Relaxed structures: R-3m RbTbSe2(10-14) on R-3c Al2O3(0001)

2 cells of RbTbSe2(10-14) on 4 of Al2O3(0001), with [1-210] along [10-10]; the film is strained by +2.4% and −2.4% in the plane and +0.1% along its normal. The learned potential PET-MAD placed the film on the substrate, for up to three pairs of terminations. DFT then relaxed up to 6 Å on each side of the interface, with the rest of the substrate held and the rest of the film rigid, and the same atoms of each slab alone.

The strained slab of R-3m RbTbSe2(10-14) alone (12 Rb, 24 Se and 12 Tb atoms), relaxed in r2SCAN+rVV10:
48
Lattice="0 8.2256 0 -9.4981 0 0 0 0 30.24" pbc="T T F"
Rb -2.728 0.785 7.125
Rb -2.732 4.9 7.145
Se -5.556 2.843 7.163
Se -5.556 6.956 7.163
Tb -7.418 0.787 7.632
Se -9.452 2.843 7.567
Tb -7.418 4.9 7.632
Se -9.452 6.956 7.567
Se -7.51 0.786 10.386
Se -7.51 4.899 10.386
Rb -4.728 2.841 10.457
Tb -0.059 2.843 10.463
Rb -4.73 6.957 10.457
Tb -0.058 6.956 10.463
Se -2.034 0.786 10.646
Se -2.034 4.899 10.647
Se -9.48 2.846 13.372
Se -9.48 6.959 13.372
Rb -6.738 0.784 13.578
Tb -1.987 0.779 13.574
Rb -6.738 4.897 13.578
Tb -1.987 4.892 13.574
Se -3.993 2.831 13.78
Se -3.993 6.944 13.78
Se -1.942 0.79 16.483
Se -1.942 4.903 16.483
Rb -8.698 2.84 16.688
Tb -3.947 2.835 16.685
Tb -3.947 6.948 16.685
Rb -8.698 6.953 16.688
Se -5.952 0.775 16.891
Se -5.952 4.888 16.891
Se -3.91 2.833 19.608
Se -3.91 6.946 19.608
Tb -5.877 0.774 19.804
Rb -1.204 0.776 19.817
Tb -5.877 4.887 19.804
Rb -1.204 4.889 19.817
Se -7.918 2.833 19.881
Se -7.918 6.946 19.881
Tb -8.011 2.834 22.64
Tb -8.011 6.947 22.64
Se -5.979 0.777 22.692
Se -5.979 4.89 22.692
Se -0.367 0.778 23.107
Rb -3.196 2.832 23.124
Se -0.367 4.891 23.107
Rb -3.196 6.945 23.124
